Relaxed crystal structures

Np2Ir3Ge (P63/mmc), relaxed in r2SCAN:
{"group": "P6_3/mmc", "cell": {"a": 5.541, "c": 8.087}, "sites": [["Np", "4f", "1/3", "2/3", 0.0663], ["Ir", "6h", 0.8308, 0.6616, 0.25], ["Ge", "2a", 0, 0, 0]]}

Np2Ru3Ge (R-3m), relaxed in r2SCAN:
{"group": "R-3m", "cell": {"a": 5.541, "c": 11.873}, "sites": [["Np", "6c", 0, 0, 0.3713], ["Ru", "9d", 0.5, 0, 0.5], ["Ge", "3a", 0, 0, 0]]}

Pu2Al3Ge (R-3m), relaxed in r2SCAN:
{"group": "R-3m", "cell": {"a": 5.489, "c": 13.632}, "sites": [["Pu", "6c", 0, 0, 0.3767], ["Al", "9d", 0.5, 0, 0.5], ["Ge", "3a", 0, 0, 0]]}
